Relaxed structures from a DFT study of a neutral Sn atom on Si's site in clean Si(001)-2×1

They can include metastable forms and reference structures, such as a clean host or a free molecule. Learned potentials proposed many of the starting structures, and made any amorphous part.

A slab (H32Si223Sn), relaxed in r2SCAN+rVV10 with the first 64 atoms held:
256
Lattice="15.3748 0 0 0 15.3748 0 0 0 32.5" pbc="T T F"
H 1.133 1.922 6
H 2.711 1.922 6
H 4.977 1.922 6
H 6.554 1.922 6
H 8.82 1.922 6
H 10.398 1.922 6
H 12.664 1.922 6
H 14.242 1.922 6
H 1.133 5.766 6
H 2.711 5.766 6
H 4.977 5.766 6
H 6.554 5.766 6
H 8.82 5.766 6
H 10.398 5.766 6
H 12.664 5.766 6
H 14.242 5.766 6
H 1.133 9.609 6
H 2.711 9.609 6
H 4.977 9.609 6
H 6.554 9.609 6
H 8.82 9.609 6
H 10.398 9.609 6
H 12.664 9.609 6
H 14.242 9.609 6
H 1.133 13.453 6
H 2.711 13.453 6
H 4.977 13.453 6
H 6.554 13.453 6
H 8.82 13.453 6
H 10.398 13.453 6
H 12.664 13.453 6
H 14.242 13.453 6
Si 0 1.922 6.968
Si 3.844 1.922 6.968
Si 7.687 1.922 6.968
Si 11.531 1.922 6.968
Si 0 5.766 6.968
Si 3.844 5.766 6.968
Si 7.687 5.766 6.968
Si 11.531 5.766 6.968
Si 0 9.609 6.968
Si 3.844 9.609 6.968
Si 7.687 9.609 6.968
Si 11.531 9.609 6.968
Si 0 13.453 6.968
Si 3.844 13.453 6.968
Si 7.687 13.453 6.968
Si 11.531 13.453 6.968
Si 0 0 8.327
Si 3.844 0 8.327
Si 7.687 0 8.327
Si 11.531 0 8.327
Si 0 3.844 8.327
Si 3.844 3.844 8.327
Si 7.687 3.844 8.327
Si 11.531 3.844 8.327
Si 0 7.687 8.327
Si 3.844 7.687 8.327
Si 7.687 7.687 8.327
Si 11.531 7.687 8.327
Si 0 11.531 8.327
Si 3.844 11.531 8.327
Si 7.687 11.531 8.327
Si 11.531 11.531 8.327
Si 1.922 0 9.681
Si 5.765 0 9.687
Si 9.609 0 9.681
Si 13.453 0 9.683
Si 1.922 3.843 9.681
Si 5.766 3.843 9.688
Si 9.61 3.843 9.681
Si 13.453 3.843 9.688
Si 1.922 7.687 9.681
Si 5.765 7.687 9.688
Si 9.609 7.687 9.681
Si 13.453 7.687 9.687
Si 1.922 11.532 9.681
Si 5.766 11.531 9.689
Si 9.61 11.532 9.681
Si 13.453 11.532 9.688
Si 1.922 1.921 11.037
Si 5.766 1.921 11.05
Si 9.609 1.921 11.037
Si 13.453 1.918 11.045
Si 1.922 5.765 11.037
Si 5.766 5.765 11.05
Si 9.609 5.765 11.037
Si 13.453 5.766 11.049
Si 1.922 9.61 11.036
Si 9.609 9.61 11.036
Si 13.453 9.609 11.049
Si 1.922 13.454 11.037
Si 5.766 13.454 11.05
Si 9.609 13.454 11.037
Si 13.453 13.457 11.045
Si 5.766 9.609 11.05
Si 0.006 1.917 12.398
Si 3.836 1.92 12.403
Si 7.695 1.92 12.403
Si 11.525 1.917 12.398
Si 0.007 5.764 12.401
Si 3.836 5.766 12.402
Si 7.695 5.765 12.402
Si 11.524 5.766 12.402
Si 0.007 9.61 12.401
Si 3.836 9.61 12.402
Si 7.696 9.61 12.402
Si 11.524 9.61 12.401
Si 0.005 13.457 12.398
Si 3.837 13.455 12.403
Si 7.695 13.454 12.403
Si 11.526 13.458 12.398
Si 0.017 0 13.764
Si 3.836 0 13.766
Si 7.703 0 13.765
Si 11.522 0 13.765
Si 0.003 3.837 13.754
Si 3.827 3.843 13.76
Si 7.695 3.842 13.761
Si 11.52 3.838 13.754
Si 0.016 7.687 13.76
Si 3.835 7.688 13.762
Si 7.705 7.687 13.761
Si 11.524 7.688 13.762
Si 0.002 11.537 13.754
Si 3.827 11.533 13.76
Si 7.695 11.532 13.761
Si 11.52 11.537 13.753
Si 5.771 0 15.101
Si 13.459 0 15.098
Si 1.909 3.833 15.134
Si 5.76 3.843 15.096
Si 9.613 3.834 15.135
Si 13.448 3.842 15.095
Si 1.925 7.687 15.146
Si 5.771 7.688 15.093
Si 9.615 7.687 15.146
Si 13.459 7.687 15.096
Si 1.909 11.542 15.134
Si 5.76 11.532 15.096
Si 9.613 11.541 15.135
Si 13.447 11.532 15.095
Si 1.928 0 15.153
Si 9.612 0 15.152
Si 5.766 1.924 16.45
Si 13.454 1.922 16.446
Si 5.765 5.767 16.443
Si 13.454 5.765 16.445
Si 5.766 9.608 16.443
Si 13.454 9.61 16.445
Si 5.766 13.451 16.449
Si 13.453 13.452 16.446
Si 1.924 1.923 16.522
Si 9.607 1.923 16.522
Si 1.908 5.75 16.499
Si 9.622 5.751 16.499
Si 1.908 9.625 16.499
Si 9.622 9.624 16.5
Si 1.924 13.452 16.522
Si 9.607 13.452 16.521
Si 3.885 1.924 17.85
Si 11.569 1.923 17.841
Si 15.338 1.925 17.842
Si 3.862 5.744 17.815
Si 7.668 5.745 17.816
Si 11.571 5.765 17.841
Si 15.336 5.766 17.843
Si 3.862 9.63 17.815
Si 7.668 9.631 17.816
Si 11.571 9.608 17.842
Si 15.336 9.61 17.843
Si 3.885 13.45 17.85
Si 7.647 13.45 17.85
Si 11.569 13.451 17.841
Si 15.338 13.451 17.842
Si 7.647 1.925 17.85
Si 3.749 7.687 19.109
Si 7.72 7.688 19.113
Si 3.88 0 19.21
Si 7.602 0 19.208
Si 11.561 -0.001 19.198
Si 15.296 0 19.196
Si 3.928 3.847 19.213
Si 7.654 3.847 19.215
Si 11.614 3.845 19.2
Si 15.343 3.846 19.205
Si 11.577 7.687 19.207
Si 15.275 7.688 19.207
Si 3.929 11.528 19.212
Si 7.654 11.529 19.215
Si 11.614 11.529 19.2
Si 15.343 11.53 19.205
Si 1.892 0.001 20.442
Si 9.578 -0.001 20.443
Si 1.953 3.846 20.447
Si 9.644 3.844 20.445
Si 9.607 7.687 20.45
Si 1.954 11.532 20.446
Si 9.644 11.529 20.446
Si 1.857 7.688 20.455
Si 5.737 0 20.692
Si 13.423 -0.001 20.663
Si 5.796 3.815 20.701
Si 13.482 3.845 20.675
Sn 5.725 7.687 20.724
Si 13.421 7.687 20.679
Si 13.482 11.53 20.676
Si 5.796 11.56 20.701
Si 1.922 1.923 21.777
Si 9.613 1.921 21.777
Si 1.931 5.762 21.791
Si 9.6 5.762 21.786
Si 1.93 9.617 21.789
Si 9.599 9.612 21.787
Si 1.924 13.455 21.779
Si 9.614 13.452 21.778
Si 5.766 1.906 22.1
Si 13.453 1.916 22.067
Si 13.449 5.765 22.082
Si 13.449 9.609 22.082
Si 5.767 13.469 22.1
Si 13.454 13.458 22.068
Si 5.766 5.62 22.232
Si 5.765 9.755 22.231
Si 0.103 1.808 23.31
Si 7.811 1.819 23.334
Si 3.723 2.028 23.336
Si 11.431 2.023 23.314
Si 11.419 5.656 23.327
Si 0.107 5.866 23.324
Si 0.107 9.507 23.323
Si 11.418 9.719 23.327
Si 3.726 13.348 23.339
Si 11.432 13.351 23.316
Si 0.104 13.565 23.31
Si 7.811 13.555 23.335
Si 3.702 5.622 23.393
Si 7.824 5.839 23.383
Si 7.823 9.536 23.383
Si 3.7 9.755 23.39
Si 2.831 0 24.058
Si 10.545 0 24.06
Si 0.968 3.83 24.072
Si 8.733 3.823 24.107
Si 2.857 7.688 24.093
Si 10.543 7.687 24.077
Si 0.969 11.543 24.072
Si 8.733 11.551 24.108
Si 0.608 -0.001 24.777
Si 8.326 0 24.785
Si 3.17 3.809 24.831
Si 10.959 3.829 24.792
Si 0.626 7.687 24.766
Si 8.324 7.687 24.807
Si 10.959 11.545 24.794
Si 3.171 11.565 24.832

A slab (H32Si223Sn), relaxed in r2SCAN+rVV10 with the first 64 atoms held:
256
Lattice="15.3748 0 0 0 15.3748 0 0 0 32.5" pbc="T T F"
H 1.133 1.922 6
H 2.711 1.922 6
H 4.977 1.922 6
H 6.554 1.922 6
H 8.82 1.922 6
H 10.398 1.922 6
H 12.664 1.922 6
H 14.242 1.922 6
H 1.133 5.766 6
H 2.711 5.766 6
H 4.977 5.766 6
H 6.554 5.766 6
H 8.82 5.766 6
H 10.398 5.766 6
H 12.664 5.766 6
H 14.242 5.766 6
H 1.133 9.609 6
H 2.711 9.609 6
H 4.977 9.609 6
H 6.554 9.609 6
H 8.82 9.609 6
H 10.398 9.609 6
H 12.664 9.609 6
H 14.242 9.609 6
H 1.133 13.453 6
H 2.711 13.453 6
H 4.977 13.453 6
H 6.554 13.453 6
H 8.82 13.453 6
H 10.398 13.453 6
H 12.664 13.453 6
H 14.242 13.453 6
Si 0 1.922 6.968
Si 3.844 1.922 6.968
Si 7.687 1.922 6.968
Si 11.531 1.922 6.968
Si 0 5.766 6.968
Si 3.844 5.766 6.968
Si 7.687 5.766 6.968
Si 11.531 5.766 6.968
Si 0 9.609 6.968
Si 3.844 9.609 6.968
Si 7.687 9.609 6.968
Si 11.531 9.609 6.968
Si 0 13.453 6.968
Si 3.844 13.453 6.968
Si 7.687 13.453 6.968
Si 11.531 13.453 6.968
Si 0 0 8.327
Si 3.844 0 8.327
Si 7.687 0 8.327
Si 11.531 0 8.327
Si 0 3.844 8.327
Si 3.844 3.844 8.327
Si 7.687 3.844 8.327
Si 11.531 3.844 8.327
Si 0 7.687 8.327
Si 3.844 7.687 8.327
Si 7.687 7.687 8.327
Si 11.531 7.687 8.327
Si 0 11.531 8.327
Si 3.844 11.531 8.327
Si 7.687 11.531 8.327
Si 11.531 11.531 8.327
Si 1.923 0 9.676
Si 5.766 0 9.689
Si 9.609 0 9.68
Si 13.452 0 9.689
Si 1.922 3.843 9.68
Si 5.765 3.843 9.689
Si 9.609 3.843 9.681
Si 13.453 3.843 9.689
Si 1.922 7.687 9.679
Si 5.766 7.687 9.689
Si 9.61 7.687 9.681
Si 13.453 7.687 9.689
Si 1.922 11.532 9.68
Si 5.765 11.532 9.689
Si 9.609 11.531 9.681
Si 13.453 11.532 9.689
Si 1.923 1.918 11.031
Si 9.609 1.921 11.036
Si 1.922 5.766 11.034
Si 9.609 5.766 11.036
Si 1.922 9.609 11.034
Si 9.609 9.609 11.036
Si 1.923 13.457 11.031
Si 9.609 13.454 11.036
Si 5.766 1.921 11.051
Si 13.452 1.921 11.051
Si 5.765 5.765 11.05
Si 13.453 5.765 11.05
Si 5.765 9.609 11.05
Si 13.453 9.61 11.05
Si 5.766 13.453 11.051
Si 13.452 13.454 11.051
Si 0.012 1.916 12.397
Si 3.833 1.918 12.399
Si 7.697 1.921 12.404
Si 11.521 1.922 12.404
Si 0.01 5.765 12.4
Si 3.834 5.766 12.4
Si 7.696 5.765 12.403
Si 11.522 5.765 12.402
Si 0.009 9.609 12.4
Si 3.834 9.61 12.4
Si 7.695 9.609 12.403
Si 11.523 9.61 12.402
Si 0.012 13.458 12.398
Si 3.833 13.457 12.399
Si 7.697 13.454 12.404
Si 11.521 13.454 12.404
Si 0.009 0 13.765
Si 3.826 0 13.764
Si 7.696 0 13.766
Si 11.512 0 13.765
Si 0.025 3.837 13.752
Si 3.829 3.84 13.754
Si 7.705 3.843 13.762
Si 11.521 3.844 13.763
Si 0.011 7.687 13.76
Si 3.826 7.688 13.759
Si 7.695 7.687 13.763
Si 11.515 7.688 13.761
Si 0.025 11.537 13.752
Si 3.829 11.535 13.755
Si 7.705 11.531 13.762
Si 11.521 11.532 13.763
Si 5.759 0 15.099
Si 13.445 0 15.098
Si 1.927 3.842 15.148
Si 5.763 3.837 15.082
Si 13.468 3.831 15.079
Si 1.918 7.688 15.149
Si 5.758 7.687 15.093
Si 9.605 7.688 15.147
Si 13.45 7.687 15.09
Si 1.927 11.532 15.148
Si 5.763 11.538 15.082
Si 13.468 11.543 15.079
Si 1.917 0 15.152
Si 9.603 0 15.154
Si 9.613 3.847 15.154
Si 9.613 11.528 15.154
Si 5.762 1.925 16.444
Si 13.45 1.923 16.446
Si 13.469 5.75 16.419
Si 5.755 5.754 16.428
Si 5.755 9.62 16.428
Si 13.469 9.625 16.419
Si 5.762 13.45 16.443
Si 13.45 13.452 16.445
Si 1.921 1.923 16.523
Si 9.606 1.924 16.524
Si 1.924 5.765 16.52
Si 9.609 5.772 16.525
Si 1.925 9.61 16.52
Si 9.609 9.603 16.525
Si 1.921 13.452 16.523
Si 9.606 13.45 16.524
Si 3.882 1.923 17.845
Si 7.642 1.928 17.844
Si 11.567 1.925 17.846
Si 15.332 1.923 17.843
Si 11.596 5.746 17.814
Si 3.885 5.764 17.843
Si 7.629 5.755 17.826
Si 15.337 5.766 17.839
Si 3.885 9.61 17.844
Si 7.629 9.621 17.827
Si 11.597 9.628 17.815
Si 15.337 9.61 17.839
Si 7.642 13.447 17.843
Si 11.567 13.449 17.846
Si 3.882 13.451 17.845
Si 15.332 13.453 17.843
Si 7.53 7.687 19.146
Si 11.784 7.687 19.108
Si 3.924 0 19.203
Si 7.635 0 19.195
Si 11.601 0 19.204
Si 15.335 0 19.203
Si 3.878 3.845 19.207
Si 11.563 3.849 19.21
Si 15.29 3.847 19.2
Si 7.598 3.85 19.21
Si 3.922 7.687 19.205
Si 15.368 7.688 19.203
Si 3.878 11.53 19.207
Si 7.598 11.526 19.21
Si 11.564 11.526 19.21
Si 15.29 11.529 19.2
Si 1.948 0 20.438
Si 9.614 -0.001 20.43
Si 1.888 3.844 20.439
Si 9.575 3.807 20.447
Si 1.962 7.688 20.439
Si 1.888 11.532 20.439
Si 9.575 11.567 20.447
Sn 9.686 7.686 20.474
Si 5.788 0 20.682
Si 13.474 0.001 20.676
Si 5.732 3.844 20.688
Si 13.423 3.844 20.68
Si 5.762 7.688 20.7
Si 13.533 7.688 20.689
Si 5.732 11.531 20.688
Si 13.423 11.531 20.68
Si 1.915 1.922 21.772
Si 9.593 1.894 21.764
Si 1.921 5.765 21.772
Si 1.921 9.61 21.771
Si 1.916 13.453 21.773
Si 9.593 13.48 21.765
Si 9.607 5.601 21.927
Si 9.607 9.772 21.926
Si 5.765 1.921 22.088
Si 13.445 1.922 22.078
Si 5.768 5.76 22.104
Si 13.456 5.762 22.092
Si 5.768 9.615 22.103
Si 13.456 9.614 22.092
Si 5.765 13.454 22.088
Si 13.445 13.453 22.078
Si 3.726 1.816 23.318
Si 11.4 1.83 23.293
Si 0.103 2.026 23.318
Si 7.796 2.037 23.327
Si 0.116 5.657 23.325
Si 3.726 5.871 23.324
Si 3.726 9.506 23.324
Si 0.117 9.717 23.324
Si 0.104 13.347 23.318
Si 7.796 13.335 23.328
Si 11.401 13.549 23.295
Si 3.727 13.561 23.319
Si 7.765 5.63 23.412
Si 11.467 5.855 23.421
Si 11.467 9.524 23.42
Si 7.767 9.743 23.41
Si 8.674 -0.001 24.036
Si 0.987 -0.001 24.057
Si 2.842 3.843 24.061
Si 10.543 3.853 24.113
Si 0.993 7.686 24.063
Si 8.655 7.687 24.094
Si 2.842 11.535 24.061
Si 10.544 11.526 24.115
Si 10.892 0.002 24.748
Si 3.209 0.001 24.775
Si 0.62 3.838 24.779
Si 3.213 7.689 24.779
Si 10.878 7.689 24.802
Si 0.62 11.535 24.778
Si 8.296 3.803 24.869
Si 8.297 11.57 24.869

A slab (H32Si223Sn), relaxed in r2SCAN+rVV10 with the first 64 atoms held:
256
Lattice="15.3748 0 0 0 15.3748 0 0 0 32.5" pbc="T T F"
H 1.133 1.922 6
H 2.711 1.922 6
H 4.977 1.922 6
H 6.554 1.922 6
H 8.82 1.922 6
H 10.398 1.922 6
H 12.664 1.922 6
H 14.242 1.922 6
H 1.133 5.766 6
H 2.711 5.766 6
H 4.977 5.766 6
H 6.554 5.766 6
H 8.82 5.766 6
H 10.398 5.766 6
H 12.664 5.766 6
H 14.242 5.766 6
H 1.133 9.609 6
H 2.711 9.609 6
H 4.977 9.609 6
H 6.554 9.609 6
H 8.82 9.609 6
H 10.398 9.609 6
H 12.664 9.609 6
H 14.242 9.609 6
H 1.133 13.453 6
H 2.711 13.453 6
H 4.977 13.453 6
H 6.554 13.453 6
H 8.82 13.453 6
H 10.398 13.453 6
H 12.664 13.453 6
H 14.242 13.453 6
Si 0 1.922 6.968
Si 3.844 1.922 6.968
Si 7.687 1.922 6.968
Si 11.531 1.922 6.968
Si 0 5.766 6.968
Si 3.844 5.766 6.968
Si 7.687 5.766 6.968
Si 11.531 5.766 6.968
Si 0 9.609 6.968
Si 3.844 9.609 6.968
Si 7.687 9.609 6.968
Si 11.531 9.609 6.968
Si 0 13.453 6.968
Si 3.844 13.453 6.968
Si 7.687 13.453 6.968
Si 11.531 13.453 6.968
Si 0 0 8.327
Si 3.844 0 8.327
Si 7.687 0 8.327
Si 11.531 0 8.327
Si 0 3.844 8.327
Si 3.844 3.844 8.327
Si 7.687 3.844 8.327
Si 11.531 3.844 8.327
Si 0 7.687 8.327
Si 3.844 7.687 8.327
Si 7.687 7.687 8.327
Si 11.531 7.687 8.327
Si 0 11.531 8.327
Si 3.844 11.531 8.327
Si 7.687 11.531 8.327
Si 11.531 11.531 8.327
Si 1.921 0 9.675
Si 5.766 0 9.689
Si 9.609 0 9.68
Si 13.452 0 9.689
Si 1.922 3.843 9.68
Si 5.766 3.843 9.689
Si 9.61 3.843 9.681
Si 13.453 3.843 9.689
Si 1.922 7.687 9.679
Si 5.766 7.687 9.689
Si 9.609 7.687 9.681
Si 13.453 7.687 9.689
Si 1.922 11.532 9.68
Si 5.766 11.532 9.689
Si 9.61 11.531 9.681
Si 13.453 11.532 9.689
Si 1.921 1.918 11.031
Si 9.61 1.921 11.036
Si 1.922 5.766 11.034
Si 9.61 5.765 11.037
Si 1.922 9.609 11.034
Si 9.609 9.609 11.036
Si 1.921 13.457 11.031
Si 9.61 13.454 11.036
Si 5.766 1.921 11.051
Si 13.452 1.921 11.051
Si 5.766 5.765 11.05
Si 13.453 5.765 11.05
Si 5.766 9.61 11.05
Si 13.453 9.61 11.05
Si 5.766 13.454 11.051
Si 13.452 13.453 11.051
Si 0.011 1.918 12.399
Si 3.832 1.917 12.397
Si 7.698 1.921 12.403
Si 11.522 1.921 12.404
Si 0.01 5.765 12.4
Si 3.834 5.765 12.4
Si 7.696 5.764 12.402
Si 11.523 5.766 12.403
Si 0.01 9.609 12.4
Si 3.834 9.61 12.4
Si 7.696 9.61 12.402
Si 11.523 9.61 12.403
Si 0.011 13.456 12.399
Si 3.832 13.459 12.397
Si 7.698 13.453 12.403
Si 11.522 13.454 12.404
Si 0.018 0 13.764
Si 3.836 0 13.765
Si 7.707 0 13.765
Si 11.523 0 13.766
Si 0.015 3.839 13.754
Si 3.819 3.838 13.751
Si 7.697 3.843 13.763
Si 11.514 3.844 13.762
Si 0.018 7.687 13.759
Si 3.833 7.688 13.76
Si 7.703 7.687 13.76
Si 11.523 7.688 13.762
Si 0.015 11.535 13.754
Si 3.819 11.538 13.752
Si 7.697 11.531 13.763
Si 11.513 11.531 13.762
Si 5.773 0 15.098
Si 13.459 0 15.098
Si 1.917 3.843 15.148
Si 5.75 3.831 15.078
Si 13.456 3.836 15.082
Si 1.925 7.688 15.149
Si 5.768 7.687 15.09
Si 9.613 7.687 15.147
Si 13.461 7.688 15.093
Si 1.917 11.533 15.148
Si 5.75 11.544 15.078
Si 13.456 11.538 15.082
Si 1.927 0 15.152
Si 9.615 0 15.154
Si 9.605 3.846 15.153
Si 9.605 11.528 15.153
Si 5.769 1.922 16.445
Si 13.457 1.925 16.443
Si 5.749 5.749 16.419
Si 13.464 5.754 16.427
Si 5.749 9.625 16.419
Si 13.463 9.621 16.428
Si 13.457 13.45 16.443
Si 5.769 13.453 16.445
Si 1.924 1.923 16.522
Si 9.613 1.924 16.524
Si 1.92 5.765 16.52
Si 9.609 5.772 16.524
Si 1.92 9.61 16.52
Si 9.608 9.603 16.525
Si 1.924 13.452 16.522
Si 9.612 13.451 16.524
Si 3.887 1.922 17.843
Si 7.651 1.926 17.847
Si 11.577 1.926 17.843
Si 15.337 1.924 17.844
Si 7.621 5.746 17.814
Si 3.882 5.765 17.839
Si 11.589 5.754 17.825
Si 15.334 5.765 17.843
Si 3.882 9.609 17.839
Si 7.622 9.629 17.814
Si 11.589 9.62 17.826
Si 15.334 9.611 17.843
Si 11.576 13.446 17.843
Si 3.887 13.453 17.843
Si 7.651 13.45 17.847
Si 15.337 13.452 17.844
Si 7.433 7.687 19.106
Si 11.688 7.687 19.144
Si 3.885 0 19.203
Si 7.617 0.001 19.204
Si 11.583 -0.001 19.195
Si 15.295 0 19.201
Si 3.93 3.847 19.2
Si 7.654 3.849 19.21
Si 11.62 3.849 19.207
Si 15.342 3.846 19.206
Si 3.851 7.687 19.203
Si 15.297 7.688 19.205
Si 3.93 11.529 19.199
Si 7.655 11.526 19.21
Si 11.619 11.525 19.209
Si 15.341 11.53 19.206
Si 1.896 0.001 20.437
Si 1.957 3.845 20.438
Si 9.644 3.806 20.445
Si 1.882 7.688 20.44
Si 1.957 11.533 20.437
Si 9.643 11.564 20.448
Si 9.603 15.372 20.431
Sn 9.531 7.684 20.47
Si 5.745 0.001 20.677
Si 5.795 3.845 20.682
Si 13.487 3.845 20.685
Si 5.685 7.687 20.689
Si 13.455 7.688 20.699
Si 5.796 11.532 20.68
Si 13.486 11.531 20.687
Si 13.431 15.373 20.681
Si 1.927 1.923 21.771
Si 9.629 1.893 21.764
Si 1.923 5.766 21.773
Si 1.924 9.612 21.77
Si 1.927 13.454 21.772
Si 9.625 13.477 21.766
Si 9.615 5.602 21.923
Si 9.613 9.766 21.923
Si 5.774 1.923 22.081
Si 13.454 1.921 22.084
Si 5.763 5.762 22.093
Si 13.45 5.76 22.1
Si 5.764 9.613 22.091
Si 13.449 9.616 22.103
Si 5.773 13.454 22.079
Si 13.453 13.452 22.088
Si 0.116 1.812 23.318
Si 7.821 1.83 23.293
Si 3.739 2.03 23.317
Si 11.425 2.041 23.328
Si 3.728 5.658 23.326
Si 0.116 5.869 23.323
Si 0.119 9.506 23.322
Si 3.729 9.719 23.322
Si 3.74 13.347 23.317
Si 11.421 13.336 23.329
Si 0.117 13.558 23.32
Si 7.816 13.551 23.297
Si 11.453 5.632 23.409
Si 7.755 5.855 23.417
Si 7.754 9.521 23.415
Si 11.451 9.745 23.411
Si 2.853 0.001 24.05
Si 10.547 0.003 24.036
Si 0.996 3.839 24.061
Si 8.687 3.853 24.105
Si 2.851 7.689 24.062
Si 10.564 7.688 24.096
Si 1.01 11.533 24.058
Si 8.67 11.526 24.114
Si 0.634 -0.001 24.777
Si 8.329 0.004 24.752
Si 3.217 3.84 24.78
Si 0.63 7.688 24.777
Si 8.339 7.688 24.803
Si 3.232 11.536 24.782
Si 10.929 3.806 24.872
Si 10.914 11.573 24.87
